Relaxed structures: Ia-3 Tm2O3(110) on P4/mmm K2PtCl4(201)

2 cells of Tm2O3(110) on 2 of K2PtCl4(201), with [001] along [10-2]; the film is strained by +3.1% and −4.8% in the plane and +0.6% along its normal. The learned potential PET-MAD placed the film on the substrate, for up to three pairs of terminations. DFT then relaxed up to 6 Å on each side of the interface, with the rest of the substrate held and the rest of the film rigid, and the same atoms of each slab alone.

The interface (56 Cl, 28 K, 120 O, 14 Pt and 80 Tm atoms), relaxed in r2SCAN+rVV10:
298
Lattice="0 10.6859 0 -13.9454 0 0 0 0 51.84" pbc="T T F"
Cl -12.341 6.821 6.817
Cl -8.591 6.829 6.809
Cl -5.368 6.821 6.817
Cl -1.618 6.829 6.809
K -10.47 9.149 6.813
K -3.497 9.149 6.813
Pt -6.979 7.907 8.045
Pt -0.006 7.907 8.045
K -10.46 6.173 9.336
K -3.487 6.173 9.336
Cl -12.301 9.004 9.269
Cl -8.628 9.01 9.27
Cl -5.328 9.004 9.269
Cl -1.655 9.01 9.27
Cl -12.293 3.598 9.493
Cl -8.626 3.599 9.491
Cl -5.32 3.598 9.493
Cl -1.653 3.599 9.491
K -13.944 1.024 9.614
K -6.971 1.024 9.614
Pt -6.972 4.665 10.723
Pt 0 4.665 10.723
Cl -12.304 5.766 11.946
Cl -8.615 5.767 11.949
Cl -5.331 5.766 11.946
Cl -1.642 5.767 11.949
K -10.461 3.175 12.072
K -3.489 3.175 12.072
K -6.972 8.47 12.05
K 0.001 8.47 12.05
Cl -12.292 0.513 12.166
Cl -8.627 0.518 12.164
Cl -5.319 0.513 12.166
Cl -1.654 0.518 12.164
Pt -6.973 1.586 13.388
Pt 0 1.586 13.388
Cl -12.309 2.654 14.628
Cl -8.609 2.654 14.628
Cl -5.336 2.654 14.628
Cl -1.636 2.654 14.628
K -10.459 0.052 14.709
K -3.486 0.052 14.709
K -6.973 5.395 14.709
K 0 5.395 14.709
Cl -12.309 8.136 14.79
Cl -8.609 8.136 14.79
Cl -5.336 8.136 14.79
Cl -1.636 8.136 14.79
Pt -6.973 9.204 16.029
Pt 0 9.204 16.029
Cl -12.309 10.272 17.27
Cl -8.609 10.272 17.27
Cl -5.336 10.272 17.27
Cl -1.636 10.272 17.27
K -6.973 2.327 17.351
K 0 2.327 17.351
Cl -12.309 5.068 17.431
Cl -8.609 5.068 17.431
Cl -5.336 5.068 17.431
Cl -1.636 5.068 17.431
K -10.459 7.67 17.351
K -3.486 7.67 17.351
Pt -6.973 6.136 18.671
Pt 0 6.136 18.671
Cl -12.312 7.22 19.896
Cl -8.616 7.194 19.889
Cl -5.327 7.198 19.893
Cl -1.646 7.21 19.895
K -10.43 4.613 20.029
K -6.947 9.959 20.015
K -0.053 9.985 20.047
Cl -12.343 2.064 20.126
Cl -8.57 2.062 20.123
K -3.502 4.605 20.087
Cl -1.646 2.049 20.212
Cl -5.34 2.063 20.181
Pt -13.94 3.142 21.405
Pt -6.976 3.071 21.469
K -6.934 6.757 22.513
K -0.046 6.912 22.528
K -10.378 1.274 22.555
Cl -12.259 4.238 22.566
Cl -8.624 9.302 22.558
Cl -5.34 9.484 22.649
Cl -8.639 4.058 22.746
Cl -1.614 4.189 22.698
Cl -12.388 9.546 22.713
K -3.578 1.384 22.807
Cl -5.363 4.073 22.794
Cl -1.68 9.582 22.821
Pt -7.076 10.373 23.889
Pt -0.01 0.001 23.951
Cl -12.222 1.076 25.039
Cl -8.868 0.447 25.114
Cl -5.523 0.841 25.175
Cl -1.575 1.171 25.225
K -13.662 3.649 25.244
K -7.554 3.07 25.734
O -10.797 4.962 27.509
O -0.143 4.325 27.636
O -7.015 4.857 27.584
Tm -12.028 0.515 27.687
Tm -5.136 5.943 27.721
O -3.4 7.139 27.679
O -7.04 9.593 27.747
O -3.742 10.2 27.666
O -10.285 1.804 27.764
Tm -8.799 0.191 27.907
Tm -1.835 0.264 27.894
O -13.84 10.142 27.938
O -7.372 1.773 28.003
Tm -1.9 5.602 28.007
Tm -8.908 5.696 27.962
Tm -5.587 0.457 28.068
O -3.832 4.434 28.139
O -0.447 7.095 28.11
O -10.685 9.716 28.097
Tm -12.601 5.876 28.188
O -1.819 1.901 29.235
Tm -10.76 3.232 29.243
Tm -3.768 8.604 29.229
O -8.781 7.273 29.309
O -12.5 1.764 29.378
O -5.551 7.059 29.421
O -5.147 2.123 29.531
Tm -7.025 3.238 29.489
Tm -0.049 8.629 29.523
Tm -0.128 3.262 29.617
O -8.966 4.429 29.631
O -12.096 7.483 29.57
Tm -7.069 8.65 29.677
O -1.985 9.73 29.698
Tm -3.409 3.295 29.931
O -12.378 4.655 29.934
Tm -10.358 8.678 29.947
O -1.671 4.781 29.966
O -5.364 9.993 29.961
O -8.626 10.143 29.978
Tm -1.629 0.592 31.22
O -7.309 1.897 31.237
Tm -8.591 5.952 31.239
O -10.454 2.296 31.262
O -6.755 4.676 31.318
O -0.321 7.21 31.285
O -3.483 7.603 31.274
O -13.716 10.041 31.365
Tm -5.341 0.939 31.456
Tm -12.3 1.006 31.476
Tm -12.309 6.29 31.486
Tm -5.316 6.324 31.498
O -0.227 2.241 31.636
O -3.911 4.674 31.603
O -10.883 10.048 31.606
Tm -9.026 0.655 31.741
O -3.355 1.832 31.657
O -10.32 7.181 31.676
O -7.195 7.552 31.684
Tm -2.047 5.995 31.752
Tm -7.265 3.339 33.028
O -12.263 4.675 32.97
O -9.004 4.843 33.05
Tm -0.292 8.682 33.028
O -5.29 10.018 32.97
O -2.031 10.186 33.05
O -1.669 4.414 33.234
O -8.641 9.757 33.234
Tm -10.553 3.297 33.305
Tm -3.58 3.295 33.306
Tm -10.552 8.638 33.306
Tm -3.58 8.639 33.305
O -5.494 2.179 33.379
O -12.466 7.522 33.379
O -12.103 1.749 33.56
O -8.846 1.917 33.639
Tm -13.841 3.253 33.583
O -5.13 7.092 33.56
O -1.873 7.26 33.639
Tm -6.868 8.596 33.583
Tm -5.142 0.63 34.88
Tm -12.115 5.973 34.88
O -3.263 1.896 35.032
O -6.94 4.323 34.978
O -3.811 4.721 34.969
O -10.236 7.239 35.032
O -13.913 9.666 34.978
O -10.784 10.064 34.969
Tm -1.844 0.249 35.145
Tm -8.816 5.592 35.145
Tm -8.824 0.319 35.152
Tm -1.851 5.662 35.152
O -0.426 1.905 35.262
O -10.688 4.336 35.317
O -13.825 4.735 35.332
O -7.399 7.248 35.262
O -3.715 9.679 35.317
O -6.852 10.078 35.332
Tm -12.491 0.619 35.417
Tm -5.519 5.962 35.417
O -5.509 1.754 36.746
O -8.783 1.923 36.656
Tm -3.771 3.238 36.719
O -12.482 7.097 36.746
O -1.81 7.266 36.656
Tm -10.744 8.581 36.719
O -12.128 2.179 36.91
O -5.155 7.522 36.91
Tm -7.064 3.296 36.991
Tm -0.094 3.299 36.992
Tm -7.067 8.642 36.992
Tm -0.092 8.639 36.991
O -2.008 4.416 37.075
O -8.981 9.759 37.075
O -8.621 4.837 37.239
O -1.648 10.18 37.239
Tm -10.358 3.353 37.264
O -5.348 4.669 37.326
Tm -3.386 8.695 37.264
O -12.321 10.012 37.326
Tm -8.614 0.633 38.567
Tm -1.641 5.976 38.567
O -0.31 1.859 38.652
O -3.445 2.254 38.666
O -13.708 4.688 38.724
O -7.282 7.202 38.652
O -10.418 7.597 38.666
O -6.735 10.031 38.724
Tm -12.283 0.931 38.831
Tm -5.317 1 38.839
Tm -12.29 6.343 38.839
Tm -5.31 6.274 38.831
O -10.321 1.87 39.014
O -7.193 2.27 39.006
O -10.87 4.693 38.951
O -3.349 7.213 39.014
O -0.22 7.613 39.006
O -3.897 10.036 38.951
Tm -2.019 0.617 39.103
Tm -8.991 5.96 39.103
O -5.315 4.659 40.395
O -12.288 10.002 40.395
Tm -0.287 3.364 40.478
O -2.015 4.862 40.5
Tm -7.26 8.707 40.478
O -8.988 10.204 40.5
Tm -10.553 3.324 40.748
Tm -3.579 3.275 40.736
O -8.639 4.434 40.696
Tm -10.551 8.618 40.736
Tm -3.58 8.667 40.748
O -1.666 9.777 40.696
O -12.46 2.181 40.801
O -5.488 7.524 40.801
O -5.143 1.708 41.04
Tm -6.868 3.224 41.013
O -12.116 7.051 41.04
Tm -13.84 8.567 41.013
O -1.846 1.903 41.112
O -8.819 7.246 41.112
Tm -12.12 0.671 42.37
Tm -5.147 6.014 42.37
O -10.226 1.919 42.475
O -13.903 4.351 42.488
O -10.765 4.718 42.527
O -3.253 7.262 42.475
O -6.931 9.694 42.488
O -3.792 10.06 42.527
Tm -8.807 0.263 42.66
Tm -1.834 5.606 42.66
Tm -1.837 0.335 42.769
O -7.342 1.919 42.837
O -3.727 4.297 42.773
Tm -8.81 5.678 42.769
O -0.369 7.262 42.837
O -10.699 9.64 42.773
O -6.838 4.69 42.854
O -13.811 10.033 42.854
Tm -5.462 0.66 43.149
Tm -12.435 6.003 43.149
O -12.506 1.769 44.215
O -1.9 2 44.183
Tm -10.796 3.262 44.237
O -5.533 7.112 44.215
O -8.873 7.343 44.183
Tm -3.823 8.605 44.237
Tm -7.079 3.307 44.437
Tm -0.086 3.335 44.446
Tm -7.059 8.678 44.446
Tm -0.106 8.65 44.437
O -5.197 2.303 44.717
Tm -3.352 3.394 44.682
O -8.947 4.191 44.718
O -12.17 7.646 44.717
Tm -10.324 8.737 44.682
O -1.975 9.534 44.718
O -12.347 4.592 44.84
O -1.754 4.856 44.76
O -5.374 9.934 44.84
O -8.727 10.199 44.76

The strained slab of Ia-3 Tm2O3(110) alone (120 O and 80 Tm atoms), relaxed in r2SCAN+rVV10:
200
Lattice="0 10.6859 0 -13.9454 0 0 0 0 30.72" pbc="T T F"
O -10.755 4.913 6.851
O -3.782 10.256 6.851
Tm -12.065 0.568 6.975
O -10.333 1.796 6.96
O -0.11 4.282 6.969
Tm -5.092 5.911 6.975
O -3.36 7.139 6.96
O -7.083 9.625 6.969
O -6.924 4.83 7.071
O -13.897 10.173 7.071
Tm -8.824 0.222 7.23
Tm -1.879 0.286 7.215
Tm -8.851 5.629 7.215
Tm -1.851 5.565 7.23
Tm -5.615 0.481 7.408
O -7.396 1.739 7.356
O -3.775 4.413 7.385
Tm -12.588 5.824 7.408
O -0.423 7.082 7.356
O -10.747 9.756 7.385
O -1.811 1.911 8.537
Tm -10.745 3.244 8.483
O -8.784 7.254 8.537
Tm -3.772 8.586 8.483
O -12.495 1.739 8.666
Tm -7.006 3.272 8.743
O -5.523 7.082 8.666
Tm -0.033 8.615 8.743
O -5.124 2.129 8.813
O -12.097 7.472 8.813
Tm -0.11 3.282 8.903
O -8.962 4.409 8.931
Tm -7.082 8.625 8.903
O -1.989 9.752 8.931
Tm -3.394 3.315 9.209
O -12.352 4.65 9.213
O -1.66 4.793 9.235
Tm -10.366 8.658 9.209
O -5.379 9.993 9.213
O -8.633 10.136 9.235
Tm -1.614 0.606 10.502
O -7.289 1.89 10.532
O -10.446 2.284 10.531
Tm -8.587 5.949 10.502
O -0.316 7.233 10.532
O -3.473 7.627 10.531
O -6.743 4.695 10.609
O -13.716 10.038 10.609
Tm -5.333 0.949 10.739
Tm -12.306 6.292 10.739
Tm -12.284 0.999 10.758
Tm -5.312 6.342 10.758
O -3.344 1.841 10.935
O -0.216 2.23 10.929
O -3.901 4.694 10.874
O -10.316 7.184 10.935
O -7.189 7.573 10.929
O -10.873 10.037 10.874
Tm -9.011 0.664 11.012
Tm -2.038 6.007 11.012
O -12.252 4.683 12.244
O -5.28 10.026 12.244
Tm -7.255 3.347 12.302
O -8.993 4.851 12.323
Tm -0.282 8.69 12.302
O -2.021 10.194 12.323
O -1.658 4.421 12.508
O -8.631 9.764 12.508
Tm -10.543 3.304 12.579
Tm -3.569 3.302 12.579
Tm -10.542 8.645 12.579
Tm -3.57 8.647 12.579
O -5.483 2.186 12.652
O -12.456 7.529 12.652
O -12.092 1.757 12.833
O -5.12 7.099 12.833
O -8.836 1.925 12.913
Tm -13.83 3.261 12.856
O -1.863 7.267 12.913
Tm -6.857 8.604 12.856
Tm -5.132 0.637 14.154
O -3.801 4.729 14.243
Tm -12.105 5.98 14.154
O -10.773 10.072 14.243
O -3.253 1.904 14.306
O -6.93 4.33 14.251
O -10.226 7.247 14.306
O -13.902 9.673 14.251
Tm -8.813 0.327 14.425
Tm -1.833 0.256 14.418
Tm -8.806 5.599 14.418
Tm -1.841 5.67 14.425
O -0.416 1.912 14.536
O -7.389 7.255 14.536
O -10.677 4.344 14.591
O -13.815 4.743 14.605
O -3.704 9.687 14.591
O -6.842 10.086 14.605
Tm -12.481 0.626 14.69
Tm -5.508 5.969 14.69
O -8.773 1.931 15.93
O -1.8 7.274 15.93
O -5.499 1.762 16.019
Tm -3.761 3.246 15.992
O -12.472 7.105 16.019
Tm -10.734 8.589 15.992
O -12.117 2.187 16.184
O -5.145 7.53 16.184
Tm -7.054 3.303 16.265
Tm -0.084 3.306 16.266
O -1.998 4.423 16.349
Tm -7.057 8.649 16.266
Tm -0.081 8.646 16.265
O -8.97 9.766 16.349
Tm -10.348 3.36 16.538
O -8.61 4.845 16.512
Tm -3.375 8.703 16.538
O -1.638 10.188 16.512
O -5.338 4.677 16.6
O -12.31 10.02 16.6
Tm -8.603 0.64 17.841
Tm -1.63 5.983 17.841
O -0.299 1.867 17.926
O -3.435 2.261 17.94
O -7.272 7.21 17.926
O -10.408 7.604 17.94
O -13.697 4.696 17.997
O -6.724 10.039 17.997
Tm -12.272 0.939 18.105
Tm -5.306 1.007 18.113
Tm -5.299 6.282 18.105
Tm -12.279 6.35 18.113
O -10.86 4.7 18.225
O -3.887 10.043 18.225
O -10.311 1.878 18.288
O -7.183 2.278 18.28
O -3.338 7.221 18.288
O -0.21 7.621 18.28
Tm -2.008 0.625 18.377
Tm -8.981 5.968 18.377
O -5.305 4.666 19.669
O -12.277 10.009 19.669
Tm -0.277 3.372 19.751
O -2.005 4.869 19.773
Tm -7.249 8.715 19.751
O -8.978 10.212 19.773
Tm -10.542 3.331 20.022
Tm -3.568 3.283 20.01
O -8.629 4.442 19.97
Tm -10.541 8.625 20.01
Tm -3.569 8.674 20.022
O -1.656 9.785 19.97
O -12.45 2.189 20.074
O -5.477 7.532 20.074
O -5.133 1.716 20.314
Tm -6.857 3.232 20.286
O -12.105 7.059 20.314
Tm -13.83 8.575 20.286
O -1.835 1.91 20.386
O -8.808 7.253 20.386
Tm -12.11 0.678 21.643
Tm -5.137 6.021 21.643
O -10.215 1.927 21.749
O -3.243 7.269 21.749
O -13.893 4.358 21.761
O -10.754 4.725 21.8
O -6.92 9.701 21.761
O -3.781 10.068 21.8
Tm -8.796 0.27 21.933
Tm -1.824 5.613 21.933
Tm -1.827 0.342 22.043
O -3.716 4.305 22.047
Tm -8.8 5.685 22.043
O -10.689 9.648 22.047
O -7.331 1.927 22.11
O -6.828 4.697 22.128
O -0.359 7.27 22.11
O -13.801 10.04 22.128
Tm -5.451 0.668 22.423
Tm -12.424 6.011 22.423
O -12.495 1.777 23.488
O -1.89 2.007 23.457
Tm -10.786 3.269 23.51
O -5.522 7.12 23.488
O -8.863 7.35 23.457
Tm -3.813 8.613 23.51
Tm -7.068 3.315 23.711
Tm -0.076 3.343 23.72
Tm -7.048 8.686 23.72
Tm -0.096 8.658 23.711
O -5.187 2.31 23.991
Tm -3.341 3.402 23.955
O -8.937 4.198 23.992
O -1.743 4.864 24.033
O -12.16 7.653 23.991
Tm -10.314 8.745 23.955
O -1.964 9.541 23.992
O -8.716 10.207 24.033
O -12.337 4.599 24.114
O -5.364 9.942 24.114

The interface (56 Cl, 28 K, 120 O, 14 Pt and 80 Tm atoms), relaxed in r2SCAN+rVV10:
298
Lattice="0 10.6859 0 -13.9454 0 0 0 0 51.84" pbc="T T F"
Cl -12.341 6.821 6.812
Cl -8.591 6.829 6.804
Cl -5.368 6.821 6.812
Cl -1.618 6.829 6.804
K -10.47 9.149 6.809
K -3.497 9.149 6.809
Pt -6.979 7.907 8.04
Pt -0.006 7.907 8.04
K -10.46 6.173 9.331
K -3.487 6.173 9.331
Cl -12.301 9.004 9.265
Cl -8.628 9.01 9.265
Cl -5.328 9.004 9.265
Cl -1.655 9.01 9.265
Cl -12.293 3.598 9.488
Cl -8.626 3.599 9.486
Cl -5.32 3.598 9.488
Cl -1.653 3.599 9.486
K -13.944 1.024 9.61
K -6.971 1.024 9.61
Pt -6.972 4.665 10.719
Pt 0 4.665 10.719
Cl -12.304 5.766 11.941
Cl -8.615 5.767 11.944
Cl -5.331 5.766 11.941
Cl -1.642 5.767 11.944
K -6.972 8.47 12.046
K 0.001 8.47 12.046
K -10.461 3.175 12.067
K -3.489 3.175 12.067
Cl -12.292 0.513 12.162
Cl -8.627 0.518 12.159
Cl -5.319 0.513 12.162
Cl -1.654 0.518 12.159
Pt -6.973 1.586 13.383
Pt 0 1.586 13.383
Cl -12.309 2.654 14.623
Cl -8.609 2.654 14.623
Cl -5.336 2.654 14.623
Cl -1.636 2.654 14.623
K -10.459 0.052 14.704
K -3.486 0.052 14.704
K -6.973 5.395 14.704
K 0 5.395 14.704
Cl -12.309 8.136 14.785
Cl -8.609 8.136 14.785
Cl -5.336 8.136 14.785
Cl -1.636 8.136 14.785
Pt -6.973 9.204 16.025
Pt 0 9.204 16.025
K -6.973 2.327 17.346
K 0 2.327 17.346
K -10.459 7.67 17.346
K -3.486 7.67 17.346
Cl -12.309 10.272 17.265
Cl -8.609 10.272 17.265
Cl -5.336 10.272 17.265
Cl -1.636 10.272 17.265
Cl -12.309 5.068 17.427
Cl -8.609 5.068 17.427
Cl -5.336 5.068 17.427
Cl -1.636 5.068 17.427
Pt -6.973 6.136 18.667
Pt 0 6.136 18.667
Cl -12.313 7.193 19.904
Cl -8.613 7.212 19.888
Cl -5.327 7.21 19.89
Cl -1.641 7.186 19.906
K -10.519 4.609 20.013
K -0.048 9.949 19.999
K -6.945 9.978 20.044
Cl -12.356 2.034 20.117
Cl -8.595 2.068 20.099
K -3.468 4.604 20.082
Cl -1.657 2.042 20.163
Cl -5.355 2.067 20.199
Pt -7.012 3.138 21.401
Pt -0.015 3.06 21.437
K -6.943 6.883 22.498
K -10.482 1.282 22.552
Cl -8.703 4.217 22.566
K -0.056 6.793 22.619
Cl -12.353 9.384 22.568
Cl -1.693 9.515 22.628
Cl -12.299 4.069 22.697
Cl -1.631 4.08 22.746
Cl -5.408 4.165 22.73
Cl -8.579 9.465 22.71
K -3.509 1.403 22.781
Cl -5.342 9.578 22.788
Pt -13.933 10.488 23.829
Pt -7.023 10.568 24.007
Cl -12.179 0.671 25.04
Cl -1.538 0.984 25.09
Cl -8.8 0.774 25.192
K -7.401 3.366 25.191
Cl -5.447 1.051 25.268
K -13.47 3.365 25.657
O -13.875 5.382 27.162
O -7.165 4.321 27.541
O -10.494 4.501 27.494
O -3.516 9.773 27.553
Tm -12.575 0.348 27.713
O -3.709 6.747 27.737
O -0.201 9.588 27.682
Tm -1.857 0.341 27.838
O -10.75 1.428 27.849
Tm -5.581 5.777 27.788
O -6.964 10.231 27.843
Tm -8.843 0.414 27.937
Tm -1.801 5.855 27.942
Tm -8.852 5.764 28.008
Tm -5.059 0.408 28.082
O -0.048 1.813 28.096
Tm -12.054 5.842 28.113
O -3.352 1.864 28.165
O -7.068 7.092 28.225
O -10.37 7.255 28.171
Tm -10.432 3.076 29.201
Tm -3.419 8.439 29.232
O -2.021 4.342 29.375
O -8.543 1.833 29.484
O -5.223 4.727 29.538
O -1.559 7.154 29.546
O -9.107 9.7 29.467
Tm -7.076 3.446 29.639
Tm -7.091 8.808 29.551
O -12.193 10.059 29.568
Tm -0.136 3.3 29.651
O -12.191 4.325 29.696
Tm -0.11 8.803 29.669
O -5.654 1.83 29.778
O -8.948 4.681 29.836
O -12.646 7.147 29.819
O -5.097 9.668 29.813
O -1.966 10.024 29.84
Tm -3.782 3.035 29.877
Tm -10.783 8.403 29.93
O -0.087 1.787 31.147
Tm -9.051 0.479 31.232
O -10.775 1.983 31.209
Tm -2.076 5.804 31.249
O -7.051 7.148 31.15
O -3.786 7.284 31.226
O -3.425 1.532 31.414
O -10.406 6.846 31.424
Tm -12.304 0.414 31.527
Tm -5.345 0.411 31.481
Tm -12.325 5.743 31.49
Tm -5.345 5.774 31.524
O -7.269 10 31.549
O -0.296 4.618 31.558
O -6.907 4.218 31.734
Tm -1.665 0.353 31.764
O -3.61 4.383 31.813
Tm -8.612 5.721 31.772
O -13.871 9.59 31.777
O -10.587 9.743 31.855
O -5.572 1.854 33.144
Tm -13.875 3.081 33.059
O -12.544 7.197 33.144
Tm -6.903 8.424 33.059
O -8.707 1.46 33.159
O -11.996 4.368 33.216
O -1.734 6.803 33.159
O -5.024 9.711 33.216
Tm -10.579 2.714 33.332
Tm -3.599 2.782 33.323
Tm -10.572 8.125 33.323
Tm -3.606 8.057 33.332
O -9.159 4.364 33.444
O -2.186 9.707 33.444
O -12.455 1.443 33.498
O -1.638 1.843 33.507
O -5.482 6.786 33.498
O -8.61 7.186 33.507
Tm -7.28 3.096 33.595
Tm -0.308 8.439 33.595
O -3.579 4.381 34.835
O -10.552 9.724 34.835
Tm -5.554 0.374 34.893
O -0.32 4.213 34.915
Tm -12.527 5.717 34.893
O -7.293 9.556 34.915
O -6.93 4.643 35.099
O -13.903 9.986 35.099
Tm -8.842 0.417 35.17
Tm -1.869 0.419 35.171
O -3.783 1.535 35.244
Tm -8.841 5.762 35.171
Tm -1.869 5.76 35.17
O -10.755 6.878 35.244
Tm -12.13 0.46 35.448
O -10.392 1.965 35.425
Tm -5.157 5.803 35.448
O -3.419 7.308 35.425
O -7.135 1.797 35.504
O -0.162 7.14 35.504
Tm -3.431 3.084 36.746
Tm -10.404 8.427 36.746
O -9.073 4.335 36.834
O -12.202 4.734 36.843
O -2.1 9.678 36.834
O -5.229 10.076 36.843
O -1.552 1.817 36.898
O -8.525 7.16 36.898
Tm -7.113 3.394 37.017
Tm -0.133 3.465 37.01
Tm -0.14 8.737 37.017
Tm -7.105 8.808 37.01
O -12.661 1.809 37.127
O -5.688 7.152 37.127
O -5.141 4.321 37.197
O -2.004 4.72 37.182
O -12.114 9.664 37.197
O -8.977 10.063 37.182
Tm -10.78 3.095 37.282
Tm -3.808 8.438 37.282
O -7.072 1.79 38.522
O -0.099 7.133 38.522
Tm -2.06 0.475 38.584
O -3.798 1.959 38.611
Tm -9.033 5.818 38.584
O -10.771 7.302 38.611
O -10.417 1.534 38.776
O -3.444 6.877 38.776
Tm -12.329 0.415 38.858
Tm -5.354 0.418 38.857
O -7.27 4.641 38.941
Tm -12.326 5.761 38.857
Tm -5.356 5.758 38.858
O -0.297 9.984 38.941
Tm -8.647 0.361 39.129
O -13.882 4.219 39.104
Tm -1.675 5.704 39.129
O -6.91 9.562 39.104
O -10.61 4.387 39.191
O -3.637 9.73 39.191
Tm -6.902 3.061 40.5
Tm -13.875 8.404 40.5
O -1.718 1.474 40.587
O -12.531 1.867 40.569
O -5.026 4.37 40.616
O -8.69 6.816 40.587
O -5.558 7.21 40.569
O -11.999 9.713 40.616
Tm -3.604 2.71 40.76
Tm -10.559 2.81 40.782
Tm -10.577 8.053 40.76
Tm -3.586 8.152 40.782
O -2.171 4.385 40.921
O -9.143 9.727 40.921
O -5.461 1.414 40.989
O -8.621 1.818 40.977
Tm -0.301 3.139 41.028
O -12.434 6.757 40.989
O -1.648 7.161 40.977
Tm -7.274 8.482 41.028
Tm -12.471 0.379 42.342
Tm -5.498 5.722 42.342
O -7.246 4.224 42.369
O -10.558 4.427 42.367
O -0.274 9.567 42.369
O -3.586 9.77 42.367
Tm -1.843 0.443 42.665
O -13.901 4.638 42.668
Tm -8.815 5.786 42.665
O -6.928 9.98 42.668
Tm -8.869 0.454 42.833
O -10.762 1.623 42.761
Tm -1.897 5.797 42.833
O -3.789 6.966 42.761
O -3.399 2.049 42.931
O -10.371 7.391 42.931
O -0.113 1.807 43.011
O -7.085 7.15 43.011
Tm -5.176 0.52 43.133
Tm -12.149 5.863 43.133
Tm -10.301 3.238 44.246
Tm -3.328 8.581 44.246
O -8.493 1.977 44.289
O -5.128 4.719 44.279
O -1.52 7.32 44.289
O -12.1 10.062 44.279
Tm -0.065 3.384 44.451
Tm -7.061 3.534 44.465
Tm -7.038 8.727 44.451
Tm -0.088 8.877 44.465
O -1.963 4.283 44.614
O -8.935 9.626 44.614
O -5.544 1.938 44.749
Tm -3.8 3.181 44.725
O -8.833 4.844 44.671
O -12.517 7.28 44.749
Tm -10.773 8.524 44.725
O -1.86 10.187 44.671
O -12.13 4.183 44.831
O -5.157 9.526 44.831
